Relaxed structures from a DFT study of interstitial Se inside the layer in free-standing monolayer WSSe (Janus 2H)

They can include metastable forms and reference structures, such as a clean host or a free molecule. Learned potentials proposed many of the starting structures, and made any amorphous part.

A slab (S36Se37W36, charge +1, net moment 1 μB), relaxed in HSE06:
109
Lattice="19.3317 0 0 -9.6658 16.7417 0 0 0 19" pbc="T T F"
Se 3.21 1.875 7.322
Se 6.455 1.883 7.274
Se 9.689 1.886 7.282
Se 12.911 1.878 7.328
Se 1.587 4.644 7.32
Se 4.827 4.669 7.28
Se 8.074 4.681 7.291
Se 11.293 4.681 7.328
Se -0.025 7.439 7.317
Se 3.208 7.449 7.296
Se 6.444 7.461 7.31
Se -1.64 10.233 7.321
Se 1.6 10.234 7.296
Se 4.842 10.249 7.342
Se -3.226 13.023 7.322
Se 0.002 13.026 7.28
Se 3.229 13.03 7.31
Se -4.831 15.825 7.319
Se -1.597 15.828 7.274
Se 1.636 15.832 7.291
Se -0.015 1.815 7.416
Se 16.124 1.843 7.392
Se -1.626 4.638 7.355
Se 14.498 4.662 7.355
Se -3.251 7.453 7.355
Se 9.689 7.484 7.373
Se 12.869 7.481 7.392
Se -4.891 10.26 7.416
Se 4.87 15.829 7.373
Se 8.075 10.272 7.459
Se 11.225 10.294 7.518
Se -6.474 13.041 7.483
Se 6.478 13.037 7.459
Se -8.064 15.794 7.483
Se 8.073 15.754 7.518
Se 9.699 13.053 7.76
W 6.474 0.03 8.98
W 9.676 0.02 8.972
W 12.882 0.016 9.022
W 1.619 2.81 9.043
W 4.85 2.819 8.98
W 8.066 2.809 8.972
W 11.28 2.805 9.005
W -3.225 5.592 9.049
W -0.006 5.589 9.024
W 3.215 5.588 8.989
W 6.437 5.583 8.983
W 9.666 5.587 9.022
W -1.618 8.38 9.024
W 1.597 8.375 8.994
W 4.809 8.364 9.007
W -3.212 11.177 9.043
W -0.008 11.171 8.989
W 3.193 11.163 9.007
W -1.589 13.971 8.981
W 1.598 13.964 8.983
W 16.102 0.013 9.126
W 3.283 0.06 9.053
W -1.617 2.804 9.081
W 14.496 2.802 9.052
W 12.885 5.591 9.052
W 8.023 8.335 9.058
W -4.835 8.378 9.081
W 11.273 8.377 9.126
W 6.388 11.142 9.112
W -4.761 13.993 9.053
W 4.774 13.961 9.058
W 0.005 0.01 9.181
W -6.444 11.18 9.181
W 9.588 11.101 9.29
W 7.953 13.933 9.29
W -7.906 14.05 9.305
S 6.469 1.89 10.502
S 9.66 1.87 10.508
S 8.042 4.645 10.517
S 1.622 4.681 10.546
S 4.835 4.664 10.511
S 3.199 7.436 10.523
S 6.392 7.396 10.543
S 0.003 7.455 10.54
S -1.59 10.244 10.546
S 1.584 10.232 10.523
S 0.002 13.035 10.511
S 3.146 13.018 10.543
S -1.584 15.837 10.502
S 1.589 15.822 10.517
S 0.013 1.93 10.622
S 3.278 1.935 10.551
S 12.865 1.872 10.553
S 16.089 1.899 10.613
S 11.264 4.644 10.553
S -1.607 4.682 10.579
S 14.495 4.661 10.577
S -3.203 7.448 10.579
S 9.636 7.4 10.594
S 12.9 7.422 10.613
S -4.777 10.227 10.622
S 4.747 10.194 10.57
S -3.141 13.051 10.551
S 4.772 15.825 10.594
S -4.745 15.875 10.558
S 7.907 10.066 10.665
S 11.29 10.194 10.718
S -6.202 13.042 10.676
S 6.216 12.995 10.665
S 8.018 15.861 10.718
S -7.927 16.03 10.676
S 8.866 12.572 11.178
Se 10.647 13.602 11.726

A slab (S36Se37W36), relaxed in HSE06:
109
Lattice="19.3317 0 0 -9.6658 16.7417 0 0 0 19" pbc="T T F"
Se 8.384 15.621 7.51
Se 14.49 4.857 7.736
Se 1.428 15.716 7.736
Se 3.214 1.871 7.809
Se 6.45 1.871 7.791
Se 9.702 1.856 7.817
Se 1.611 4.634 7.82
Se 4.838 4.65 7.799
Se 8.066 4.644 7.8
Se 11.299 4.621 7.817
Se -1.596 4.718 7.807
Se 3.237 7.432 7.796
Se 6.447 7.436 7.799
Se 9.659 7.43 7.79
Se -3.203 7.51 7.772
Se 0.019 7.452 7.784
Se 12.868 7.493 7.773
Se -4.832 10.244 7.753
Se -1.615 10.233 7.755
Se 1.611 10.209 7.784
Se 4.847 10.239 7.82
Se 8.041 10.233 7.809
Se 11.28 10.223 7.768
Se -6.415 13.005 7.756
Se -3.232 13.014 7.753
Se -0.05 12.971 7.772
Se 3.171 12.974 7.807
Se 9.721 12.961 7.815
Se -7.975 15.794 7.815
Se -4.825 15.813 7.768
Se -1.666 15.802 7.773
Se -0.039 1.829 7.89
Se 16.123 2.04 7.903
Se 6.452 13.07 7.89
Se 4.684 15.71 7.904
Se 13.021 1.783 7.957
W 3.285 -0.001 9.497
W 1.62 2.78 9.527
W 4.843 2.792 9.493
W 8.067 2.781 9.492
W 11.308 2.772 9.528
W 0.008 5.625 9.502
W 3.231 5.579 9.496
W 6.452 5.576 9.491
W 9.68 5.575 9.492
W -3.22 5.704 9.498
W 12.88 5.674 9.495
W -4.832 8.417 9.464
W -1.597 8.411 9.471
W 1.619 8.366 9.485
W 4.839 8.364 9.496
W 8.058 8.361 9.493
W 11.272 8.39 9.476
W -0.027 11.129 9.471
W 3.188 11.132 9.502
W 9.698 11.107 9.497
W -6.428 11.156 9.461
W -3.226 11.164 9.454
W 6.457 11.158 9.527
W -7.975 13.905 9.485
W -4.821 13.941 9.461
W -1.65 13.927 9.464
W 1.505 13.888 9.498
W -3.24 16.737 9.476
W -0.085 16.702 9.495
W 14.856 0.724 9.625
W -1.585 2.953 9.572
W 14.533 3.214 9.552
W 4.705 13.847 9.572
W 8.21 13.928 9.554
W 2.873 16.5 9.552
W -9.567 16.62 9.554
Se 7.327 16.233 9.726
S 0 1.836 11.035
S 9.666 1.846 11.024
S 12.994 1.799 11.011
S 3.248 1.86 11.032
S 6.451 1.856 11.012
S 4.844 4.65 11.02
S 8.065 4.645 11.014
S 1.619 4.661 11.027
S 11.289 4.657 11.024
S 3.228 7.437 11.02
S 6.45 7.431 11.02
S 9.673 7.437 11.012
S -3.21 7.547 11.014
S 0.007 7.48 11.016
S 12.878 7.521 11.012
S -1.632 10.243 11.004
S 1.58 10.206 11.016
S 4.828 10.218 11.027
S 8.068 10.209 11.032
S 11.312 10.217 11.015
S -4.825 10.252 10.996
S 9.789 12.924 11.032
S -6.387 12.988 11.012
S -3.236 13.004 10.996
S -0.085 12.958 11.014
S 6.466 13.034 11.035
S -7.909 15.754 11.032
S -4.803 15.788 11.015
S -1.685 15.78 11.012
S 16.084 2.179 11.132
S -1.599 4.798 11.068
S 14.485 4.944 11.126
S 3.1 12.936 11.068
S 1.351 15.677 11.126
S 4.545 15.675 11.132
S 8.538 15.533 11.49

A slab (S36Se37W36, charge -1, net moment 1 μB), relaxed in HSE06:
109
Lattice="19.3317 0 0 -9.6658 16.7417 0 0 0 19" pbc="T T F"
Se 14.476 4.766 7.535
Se -3.205 7.464 7.529
Se 12.868 7.469 7.526
Se -4.819 10.228 7.503
Se -1.593 10.221 7.504
Se 11.283 10.221 7.545
Se -6.403 12.998 7.532
Se -3.212 13.011 7.503
Se -0.011 12.995 7.529
Se 8.416 15.603 7.503
Se -4.821 15.811 7.545
Se -1.645 15.814 7.526
Se 1.5 15.774 7.535
Se 3.185 1.861 7.62
Se 6.429 1.88 7.566
Se 9.671 1.878 7.584
Se 1.595 4.593 7.629
Se 4.82 4.65 7.587
Se 11.264 4.637 7.584
Se -1.612 4.655 7.614
Se 8.043 4.657 7.576
Se 0.024 7.424 7.554
Se 3.24 7.431 7.577
Se 9.641 7.444 7.566
Se 6.438 7.452 7.587
Se 1.637 10.219 7.554
Se 4.874 10.274 7.629
Se 8.036 10.262 7.62
Se 3.217 13.02 7.614
Se 12.907 1.849 7.712
Se 9.723 12.967 7.672
Se -7.979 15.789 7.672
Se -0.089 1.769 7.796
Se 16.065 1.927 7.82
Se 6.478 13.144 7.796
Se 4.752 15.817 7.82
W -4.826 8.397 9.212
W -1.598 8.394 9.222
W 11.283 8.377 9.239
W -6.399 11.138 9.226
W -0.013 11.139 9.222
W -3.205 11.151 9.198
W -4.791 13.924 9.226
W -1.63 13.933 9.212
W -3.224 16.734 9.239
W 4.829 2.791 9.283
W 8.042 2.794 9.266
W 11.26 2.8 9.302
W -0.001 5.608 9.289
W 3.218 5.579 9.285
W 6.437 5.585 9.274
W 9.657 5.59 9.266
W -3.237 5.674 9.274
W 12.864 5.661 9.255
W 1.618 8.367 9.252
W 4.832 8.375 9.285
W 8.052 8.374 9.283
W 3.198 11.148 9.289
W 9.722 11.078 9.305
W -7.917 13.872 9.307
W 1.523 13.918 9.274
W -6.344 16.734 9.305
W -0.081 16.722 9.255
W 1.612 2.761 9.363
W -1.636 2.946 9.431
W 14.482 3.116 9.366
W 6.469 11.175 9.363
W 4.686 13.895 9.431
W 2.931 16.593 9.366
W 8.28 13.92 9.49
W -9.526 16.562 9.49
W 15.099 0.584 9.758
Se 7.39 16.196 9.866
S -4.793 10.229 10.745
S -1.617 10.235 10.748
S -3.2 12.988 10.745
S 6.446 1.848 10.786
S 12.914 1.845 10.812
S 3.264 1.852 10.848
S 9.633 1.852 10.797
S 1.611 4.667 10.829
S 4.835 4.655 10.805
S 8.049 4.654 10.792
S 11.268 4.683 10.797
S 3.215 7.445 10.8
S 6.441 7.437 10.805
S 9.678 7.445 10.786
S -3.215 7.531 10.768
S 0 7.483 10.78
S 12.89 7.506 10.767
S 1.574 10.21 10.78
S 4.819 10.223 10.829
S 8.083 10.198 10.848
S 11.357 10.185 10.791
S -6.315 12.947 10.799
S -0.075 12.97 10.768
S -4.753 15.765 10.791
S -1.666 15.777 10.767
S -0.02 1.843 10.898
S -1.614 4.829 10.867
S 14.452 4.916 10.876
S 9.888 12.845 10.873
S 3.066 12.935 10.867
S 6.449 13.048 10.898
S -7.791 15.708 10.873
S 1.357 15.719 10.877
S 16.046 2.327 11.084
S 4.396 15.634 11.084
S 8.851 15.352 11.497

A slab (S36Se37W36, charge -1, net moment 1 μB), relaxed in HSE06:
109
Lattice="19.3317 0 0 -9.6658 16.7417 0 0 0 19" pbc="T T F"
Se 8.053 4.658 7.247
Se 11.278 4.659 7.247
Se 6.437 1.848 7.261
Se 0 1.857 7.322
Se 3.217 1.871 7.281
Se 9.665 1.85 7.252
Se 12.893 1.85 7.259
Se 16.113 1.873 7.28
Se -1.608 4.677 7.271
Se 1.608 4.677 7.272
Se 4.825 4.672 7.252
Se 14.506 4.673 7.252
Se -3.227 7.487 7.296
Se 0 7.481 7.291
Se 3.228 7.486 7.295
Se 6.437 7.473 7.299
Se 9.667 7.473 7.312
Se 12.896 7.474 7.3
Se -1.626 10.265 7.33
Se 1.627 10.266 7.329
Se 0 13.029 7.324
Se -4.847 15.785 7.349
Se -1.619 15.799 7.299
Se 1.616 15.8 7.297
Se 4.844 15.787 7.346
Se -4.885 10.286 7.409
Se 4.888 10.288 7.407
Se -3.248 13.03 7.368
Se 3.25 13.031 7.365
Se -8.076 15.811 7.445
Se 8.07 15.815 7.442
Se 8.103 10.294 7.519
Se 11.231 10.294 7.52
Se -6.487 13.031 7.477
Se 6.494 13.035 7.479
Se 9.671 13.023 7.899
W 8.054 2.795 8.94
W 11.277 2.796 8.939
W 14.488 2.821 8.95
W 6.453 0.016 8.991
W 9.665 0.009 8.971
W 12.876 0.018 8.988
W 3.252 0.078 9.032
W 16.074 0.079 9.031
W -1.615 2.837 8.982
W 1.615 2.837 8.982
W 4.841 2.82 8.951
W -3.222 5.605 8.961
W 0 5.611 8.968
W 3.222 5.605 8.961
W 6.438 5.576 8.952
W 9.666 5.565 8.953
W 12.894 5.576 8.952
W 8.024 8.311 9.043
W 11.309 8.311 9.044
W -4.823 8.367 9.025
W -1.609 8.388 8.999
W 1.611 8.388 8.998
W 4.825 8.368 9.023
W 0.001 11.172 9.02
W -1.602 13.961 9.022
W 1.604 13.962 9.021
W -0.008 0.097 9.103
W -3.209 11.172 9.06
W 3.211 11.174 9.057
W -4.817 13.947 9.104
W 4.817 13.951 9.1
W -6.435 11.17 9.189
W 6.438 11.173 9.187
W -7.871 14.081 9.292
W 7.885 14.091 9.288
W 9.667 10.978 9.4
S 6.453 1.895 10.483
S 9.665 1.882 10.472
S 12.877 1.895 10.482
S 3.252 1.957 10.515
S 16.078 1.959 10.513
S 8.052 4.637 10.471
S 11.279 4.637 10.47
S -1.615 4.695 10.496
S 1.615 4.696 10.496
S 4.833 4.664 10.481
S 14.499 4.664 10.48
S -3.204 7.431 10.523
S 0.001 7.449 10.514
S 3.206 7.432 10.522
S 6.406 7.369 10.535
S 9.666 7.357 10.535
S 12.926 7.368 10.536
S 0.002 13.034 10.548
S -1.598 15.844 10.519
S 1.597 15.844 10.518
S -0.001 1.988 10.551
S -4.772 10.192 10.611
S -1.589 10.225 10.555
S 1.593 10.226 10.553
S 4.775 10.194 10.608
S -3.17 13.033 10.59
S 3.173 13.034 10.587
S -4.793 15.872 10.559
S 4.789 15.873 10.557
S -7.957 16.06 10.648
S 7.923 10.006 10.689
S 11.408 10.005 10.691
S 6.332 13.031 10.745
S 7.948 16.061 10.65
S -6.324 13.024 10.754
Se 9.671 13.919 11.18
S 9.661 11.866 11.753

A slab (S36Se37W36, charge -1, net moment 1 μB), relaxed in HSE06:
109
Lattice="19.3317 0 0 -9.6658 16.7417 0 0 0 19" pbc="T T F"
Se 8.405 15.61 7.51
Se -3.212 7.484 7.65
Se -4.829 10.235 7.622
Se -1.608 10.231 7.622
Se -6.407 13.001 7.64
Se -3.222 13.018 7.621
Se -0.03 12.993 7.648
Se -1.651 15.816 7.649
Se 1.482 15.758 7.647
Se 3.192 1.872 7.723
Se 6.438 1.883 7.685
Se 9.684 1.875 7.713
Se 1.596 4.616 7.73
Se 11.274 4.631 7.715
Se -1.613 4.692 7.706
Se 4.825 4.653 7.701
Se 8.051 4.654 7.699
Se 14.479 4.796 7.65
Se 0.016 7.441 7.666
Se 3.235 7.433 7.688
Se 6.439 7.447 7.701
Se 9.645 7.436 7.686
Se 12.864 7.476 7.651
Se 1.619 10.217 7.665
Se 8.032 10.25 7.721
Se 11.278 10.218 7.657
Se 4.855 10.261 7.729
Se 3.186 13 7.705
Se 9.729 12.959 7.739
Se -7.971 15.79 7.74
Se -4.821 15.819 7.657
Se -0.075 1.796 7.868
Se 12.937 1.835 7.851
Se 16.084 1.954 7.932
Se 6.466 13.114 7.863
Se 4.757 15.782 7.942
W -4.834 8.41 9.335
W -1.605 8.407 9.341
W -6.414 11.147 9.339
W -0.027 11.139 9.34
W -3.219 11.161 9.318
W -4.805 13.934 9.339
W -1.643 13.935 9.333
W 4.832 2.793 9.395
W 8.05 2.791 9.39
W 11.278 2.791 9.428
W -0.004 5.627 9.399
W 3.217 5.583 9.395
W 6.44 5.583 9.391
W 9.663 5.586 9.391
W -3.232 5.694 9.394
W 12.869 5.67 9.382
W 1.611 8.372 9.365
W 4.829 8.373 9.395
W 8.053 8.37 9.395
W 11.275 8.382 9.36
W 3.18 11.141 9.398
W 9.71 11.093 9.403
W -7.94 13.886 9.394
W 1.511 13.906 9.391
W -6.363 16.738 9.405
W -3.23 16.739 9.359
W -0.083 16.716 9.378
W 1.612 2.777 9.455
W -1.607 3 9.531
W 14.502 3.154 9.481
W 6.458 11.166 9.453
W 4.661 13.838 9.526
W 8.264 13.917 9.52
W -9.533 16.575 9.524
W 2.916 16.562 9.477
W 15.007 0.646 9.816
Se 7.378 16.204 9.817
S 9.644 1.847 10.92
S 12.958 1.822 10.938
S 3.252 1.857 10.946
S 6.444 1.851 10.905
S 1.607 4.673 10.933
S 4.832 4.656 10.918
S 8.05 4.653 10.914
S 11.277 4.677 10.922
S 3.212 7.447 10.91
S 6.44 7.439 10.918
S 9.674 7.447 10.907
S -3.218 7.549 10.89
S -0.003 7.495 10.895
S 12.884 7.518 10.892
S -4.81 10.244 10.866
S -1.63 10.244 10.869
S 1.564 10.208 10.895
S 4.812 10.223 10.932
S 8.074 10.207 10.945
S 11.337 10.201 10.901
S -6.345 12.966 10.902
S -3.219 12.998 10.865
S -0.089 12.967 10.887
S -4.774 15.776 10.901
S -1.676 15.779 10.889
S -0.012 1.826 10.968
S -1.606 4.855 10.996
S 14.465 4.934 11.007
S 3.051 12.918 10.993
S 9.85 12.881 10.956
S 6.47 13.046 10.967
S -7.839 15.722 10.958
S 1.354 15.704 11.002
S 16.083 2.299 11.178
S 4.439 15.621 11.17
S 8.675 15.451 11.49

A slab (S36Se37W36, charge -2), relaxed in HSE06:
109
Lattice="19.3317 0 0 -9.6658 16.7417 0 0 0 19" pbc="T T F"
Se 8.462 15.577 7.485
Se 6.418 1.885 7.615
Se 9.656 1.884 7.635
Se 11.252 4.648 7.635
Se 4.804 4.659 7.644
Se 8.028 4.667 7.627
Se 14.466 4.76 7.603
Se 0.016 7.425 7.627
Se 3.226 7.439 7.647
Se -3.206 7.456 7.596
Se 6.423 7.463 7.644
Se 9.632 7.452 7.615
Se 12.87 7.468 7.579
Se -4.81 10.221 7.555
Se -1.589 10.22 7.57
Se 1.633 10.228 7.627
Se 11.29 10.213 7.584
Se -6.387 12.99 7.569
Se -3.201 13.008 7.555
Se -0.004 13.001 7.596
Se -4.81 15.81 7.583
Se -1.643 15.815 7.58
Se 1.5 15.787 7.604
Se 3.173 1.87 7.669
Se 1.577 4.601 7.69
Se -1.62 4.653 7.682
Se 4.86 10.287 7.69
Se 8.022 10.27 7.668
Se 9.742 12.948 7.694
Se 3.216 13.03 7.682
Se -7.953 15.783 7.694
Se -0.105 1.764 7.838
Se 12.887 1.861 7.772
Se 6.475 13.162 7.839
Se 16.051 1.943 7.856
Se 4.732 15.823 7.855
W 4.818 2.795 9.332
W 8.027 2.8 9.315
W 3.204 5.582 9.348
W 6.424 5.593 9.328
W 9.644 5.6 9.314
W -3.246 5.668 9.341
W 12.856 5.668 9.312
W -4.829 8.397 9.269
W -1.605 8.395 9.291
W 1.608 8.374 9.324
W 4.824 8.387 9.348
W 8.044 8.383 9.333
W 11.281 8.379 9.286
W -6.395 11.134 9.268
W -0.017 11.146 9.291
W 9.731 11.074 9.34
W -3.205 11.152 9.255
W -7.906 13.866 9.334
W -4.785 13.924 9.268
W -1.631 13.936 9.27
W 1.524 13.931 9.341
W -6.335 16.729 9.34
W -3.227 16.735 9.287
W -0.091 16.727 9.312
W 1.591 2.762 9.411
W 11.235 2.815 9.36
W 14.457 3.1 9.433
W -0.015 5.607 9.36
W 3.193 11.163 9.36
W 6.46 11.194 9.412
W 2.933 16.624 9.433
W -1.682 2.929 9.483
W 4.678 13.946 9.484
W 8.304 13.912 9.502
W -9.507 16.547 9.502
W 15.156 0.551 9.78
Se 7.421 16.179 9.872
S 6.433 1.851 10.834
S 8.037 4.661 10.841
S 11.249 4.7 10.85
S -3.225 7.528 10.832
S 9.67 7.455 10.834
S 12.883 7.512 10.822
S -4.797 10.232 10.799
S -1.624 10.239 10.814
S 11.358 10.187 10.835
S -6.314 12.947 10.836
S -3.204 12.991 10.799
S -0.077 12.982 10.832
S -4.754 15.764 10.835
S -1.675 15.782 10.822
S -0.038 1.806 10.927
S 3.249 1.848 10.887
S 9.61 1.861 10.85
S 12.852 1.882 10.867
S 1.597 4.658 10.89
S 4.825 4.655 10.859
S -1.632 4.808 10.932
S 14.433 4.915 10.934
S 3.209 7.449 10.864
S 6.436 7.447 10.86
S -0.01 7.483 10.85
S 1.57 10.221 10.85
S 4.82 10.24 10.89
S 8.08 10.215 10.888
S 9.898 12.842 10.9
S 3.076 12.962 10.932
S 6.472 13.083 10.927
S -7.783 15.701 10.9
S 1.349 15.738 10.934
S 15.996 2.307 11.148
S 4.39 15.688 11.149
S 8.875 15.339 11.515

A slab (S36Se37W36, charge +2), relaxed in rev-vdW-DF2:
109
Lattice="19.4273 0 0 -9.7137 16.8245 0 0 0 19" pbc="T T F"
Se 8.412 15.706 7.509
Se 14.562 4.867 7.704
Se -4.855 10.292 7.739
Se -1.62 10.282 7.741
Se -6.447 13.069 7.738
Se -3.246 13.079 7.739
Se 1.447 15.8 7.704
Se 3.235 1.879 7.779
Se 6.479 1.882 7.766
Se 9.742 1.868 7.792
Se 11.348 4.65 7.792
Se -1.609 4.748 7.785
Se 1.625 4.66 7.797
Se 4.862 4.674 7.772
Se 8.102 4.67 7.773
Se -3.22 7.544 7.756
Se 0.022 7.487 7.766
Se 3.253 7.469 7.768
Se 6.478 7.473 7.772
Se 9.705 7.468 7.766
Se 12.929 7.525 7.755
Se 1.622 10.258 7.766
Se 4.872 10.283 7.797
Se 8.085 10.28 7.779
Se 11.335 10.273 7.753
Se -0.049 13.037 7.756
Se 3.178 13.04 7.785
Se 9.767 13.022 7.792
Se -8.013 15.875 7.792
Se -4.848 15.892 7.753
Se -1.671 15.885 7.755
Se 13.073 1.8 7.929
Se -0.042 1.856 7.877
Se 16.207 2.037 7.862
Se 6.466 13.129 7.878
Se 4.72 15.791 7.862
W 3.296 0.013 9.501
W 6.459 0.002 9.479
W 1.639 2.792 9.526
W 4.862 2.807 9.492
W 8.102 2.8 9.49
W 11.349 2.795 9.528
W 0.015 5.642 9.505
W 3.25 5.61 9.495
W 6.482 5.605 9.489
W 9.721 5.604 9.49
W -3.238 5.717 9.501
W 12.939 5.686 9.497
W -4.86 8.45 9.471
W -1.603 8.445 9.478
W 1.634 8.404 9.488
W 4.861 8.401 9.495
W 8.095 8.406 9.492
W 11.323 8.425 9.479
W -6.462 11.214 9.468
W -3.239 11.217 9.462
W -0.02 11.187 9.478
W 3.216 11.187 9.505
W 6.496 11.205 9.526
W 9.731 11.16 9.501
W -8.021 13.978 9.488
W -4.848 14.01 9.468
W -1.653 14.005 9.471
W 1.525 13.966 9.501
W -0.074 16.797 9.497
W 14.914 0.736 9.608
W -1.588 2.971 9.57
W 14.602 3.245 9.551
W 4.728 13.911 9.57
W 8.245 13.995 9.555
W 2.872 16.577 9.551
W -9.617 16.707 9.555
Se 7.341 16.324 9.702
S 13.05 1.812 11.026
S 6.48 1.871 11.029
S 9.708 1.864 11.041
S 1.638 4.682 11.044
S 4.869 4.675 11.036
S 8.099 4.671 11.03
S 11.334 4.681 11.041
S 0.013 7.51 11.036
S 3.248 7.472 11.041
S 6.481 7.466 11.036
S 9.714 7.473 11.029
S 12.935 7.547 11.031
S -3.227 7.574 11.035
S -4.85 10.299 11.018
S -1.633 10.29 11.026
S 1.597 10.254 11.036
S 4.859 10.261 11.044
S 11.362 10.266 11.03
S -0.078 13.028 11.035
S -6.423 13.055 11.035
S -3.25 13.071 11.018
S -4.829 15.872 11.03
S -1.688 15.869 11.031
S -0.009 1.873 11.052
S 3.268 1.871 11.058
S 16.162 2.166 11.148
S -1.606 4.815 11.085
S 8.108 10.255 11.059
S 3.122 13.004 11.085
S 9.828 12.989 11.052
S 6.468 13.092 11.052
S -7.954 15.839 11.052
S 4.587 15.765 11.148
S 14.552 4.949 11.159
S 1.371 15.768 11.159
S 8.563 15.619 11.491

A slab (S36Se37W36, charge +1, net moment 1 μB), relaxed in rev-vdW-DF2:
109
Lattice="19.4273 0 0 -9.7137 16.8245 0 0 0 19" pbc="T T F"
Se 8.408 15.708 7.491
Se 14.563 4.873 7.695
Se -3.219 7.545 7.742
Se 12.931 7.528 7.742
Se -4.856 10.294 7.725
Se -1.621 10.283 7.727
Se 11.335 10.274 7.74
Se -0.049 13.036 7.742
Se -6.448 13.07 7.727
Se -3.247 13.079 7.725
Se 1.443 15.797 7.696
Se -4.849 15.892 7.74
Se -1.672 15.883 7.743
Se 3.231 1.879 7.774
Se 6.48 1.881 7.757
Se 9.745 1.866 7.782
Se 11.351 4.648 7.782
Se -1.607 4.743 7.774
Se 1.621 4.657 7.789
Se 4.861 4.673 7.765
Se 8.103 4.669 7.765
Se 0.021 7.487 7.754
Se 3.252 7.469 7.762
Se 6.478 7.474 7.765
Se 9.705 7.468 7.756
Se 1.622 10.259 7.755
Se 4.872 10.288 7.788
Se 8.082 10.282 7.774
Se 3.184 13.041 7.775
Se 9.765 13.025 7.786
Se -8.017 15.875 7.786
Se -0.041 1.843 7.867
Se 13.076 1.797 7.921
Se 16.206 2.04 7.86
Se 6.478 13.134 7.867
Se 4.719 15.79 7.86
W -3.24 11.218 9.447
W 3.299 0.007 9.49
W 6.459 -0.001 9.467
W 1.634 2.794 9.519
W 4.865 2.806 9.482
W 8.104 2.797 9.479
W 11.355 2.791 9.516
W 14.604 3.24 9.538
W 0.011 5.647 9.494
W 3.248 5.608 9.486
W 6.482 5.604 9.48
W 9.724 5.603 9.479
W -3.237 5.724 9.488
W 12.942 5.693 9.484
W -1.604 8.448 9.464
W 1.63 8.406 9.477
W 4.862 8.403 9.486
W 8.097 8.404 9.482
W 11.325 8.428 9.467
W -4.858 8.453 9.456
W -6.462 11.212 9.454
W -0.023 11.186 9.464
W 3.211 11.187 9.494
W 6.492 11.207 9.519
W 9.738 11.16 9.49
W -8.018 13.976 9.478
W -4.846 14.01 9.454
W -1.654 14.001 9.457
W 1.519 13.962 9.489
W 2.878 16.577 9.539
W -0.078 16.791 9.485
W 14.919 0.733 9.604
W -1.589 2.97 9.563
W 4.73 13.912 9.563
W 8.249 13.998 9.552
W -9.617 16.702 9.553
Se 7.346 16.323 9.71
S 13.051 1.813 11.013
S -0.005 1.858 11.044
S 3.267 1.87 11.044
S 6.482 1.868 11.018
S 9.711 1.86 11.028
S 1.632 4.684 11.034
S 4.868 4.674 11.025
S 8.102 4.669 11.018
S 11.34 4.681 11.028
S 0.01 7.513 11.024
S 3.245 7.473 11.028
S 6.481 7.467 11.025
S 9.718 7.472 11.017
S -3.226 7.579 11.022
S 12.939 7.552 11.018
S -4.849 10.3 11.004
S -1.636 10.292 11.012
S 1.593 10.255 11.024
S 4.854 10.265 11.034
S 8.108 10.256 11.044
S 11.366 10.266 11.02
S -0.081 13.025 11.022
S 9.834 12.985 11.043
S -6.42 13.053 11.021
S -3.25 13.07 11.004
S 6.484 13.094 11.044
S -7.947 15.835 11.043
S -4.826 15.869 11.02
S -1.689 15.864 11.018
S 16.162 2.176 11.138
S -1.608 4.819 11.075
S 14.554 4.956 11.14
S 3.118 13.003 11.075
S 1.367 15.762 11.141
S 4.579 15.761 11.138
S 8.585 15.606 11.509

A slab (S36Se37W36), relaxed in rev-vdW-DF2:
109
Lattice="19.4273 0 0 -9.7137 16.8245 0 0 0 19" pbc="T T F"
Se 9.713 1.862 7.606
Se 8.088 4.677 7.606
Se 11.338 4.677 7.606
Se 14.59 4.674 7.65
Se 6.466 7.494 7.65
Se 1.628 15.873 7.65
Se 6.45 1.855 7.658
Se 12.976 1.855 7.657
Se -1.605 4.636 7.747
Se 1.606 4.635 7.748
Se 4.837 4.673 7.65
Se -3.229 7.483 7.665
Se 0 7.465 7.679
Se 3.229 7.482 7.665
Se 9.714 7.506 7.657
Se 12.962 7.494 7.65
Se -4.883 10.312 7.748
Se -1.63 10.289 7.68
Se 1.63 10.288 7.679
Se 4.883 10.312 7.747
Se -3.278 13.094 7.749
Se 0 13.076 7.665
Se 3.278 13.094 7.747
Se -1.629 15.873 7.651
Se 3.193 1.849 7.805
Se 16.234 1.85 7.804
Se 8.09 10.33 7.805
Se 11.339 10.33 7.805
Se -4.897 15.861 7.806
Se 4.897 15.862 7.804
Se 0 1.804 7.909
Se -6.533 13.118 7.91
Se 6.533 13.119 7.908
Se 9.714 13.147 8.27
Se -8.148 15.859 8.271
Se 8.149 15.859 8.27
W 9.714 0.004 9.343
W 8.104 2.809 9.327
W 11.323 2.809 9.327
W 6.479 5.606 9.343
W 9.713 5.597 9.327
W 12.948 5.606 9.342
W 6.527 0.001 9.405
W 12.9 0.001 9.404
W 4.883 2.848 9.405
W 14.544 2.849 9.404
W -3.25 5.632 9.395
W 0 5.638 9.436
W 3.25 5.631 9.395
W -4.843 8.39 9.396
W -1.614 8.415 9.389
W 1.614 8.415 9.388
W 4.843 8.39 9.395
W 8.069 8.367 9.404
W 11.358 8.367 9.404
W -3.212 11.202 9.437
W 0 11.211 9.389
W 3.213 11.202 9.435
W -1.593 14.02 9.396
W 1.593 14.02 9.395
W 3.408 0.098 9.619
W 16.02 0.099 9.617
W -1.613 2.862 9.564
W 1.613 2.862 9.564
W 9.714 11.019 9.618
W -6.422 11.192 9.565
W 6.423 11.192 9.563
W -4.81 13.987 9.565
W 4.81 13.987 9.563
W -0.001 0.323 9.93
W -7.815 13.858 9.931
W 7.816 13.859 9.929
S 6.532 1.902 10.912
S 9.714 1.884 10.87
S 12.895 1.902 10.911
S 4.895 4.718 10.923
S 8.107 4.667 10.87
S 11.32 4.666 10.87
S 14.533 4.718 10.923
S 6.456 7.423 10.923
S 9.714 7.412 10.911
S 12.971 7.422 10.923
S -3.228 7.483 10.937
S 0.001 7.513 10.949
S 3.229 7.483 10.937
S -1.588 10.264 10.95
S 1.589 10.264 10.949
S 0.001 13.075 10.938
S -1.561 15.9 10.924
S 1.562 15.901 10.923
S -1.652 4.791 11
S 1.652 4.791 11
S -4.771 10.194 11.002
S 4.772 10.195 11
S -3.12 13.056 11.002
S 3.121 13.056 11
S 3.351 2.032 11.06
S 16.075 2.032 11.058
S 8.011 10.102 11.058
S 11.417 10.101 11.059
Se 9.714 14.955 11.059
S -4.659 15.907 11.06
S 4.66 15.907 11.058
S 0 2.21 11.304
S -6.181 12.915 11.304
S 6.181 12.916 11.303
S 9.714 12.521 11.392
S -7.606 16.172 11.394
S 7.607 16.173 11.392
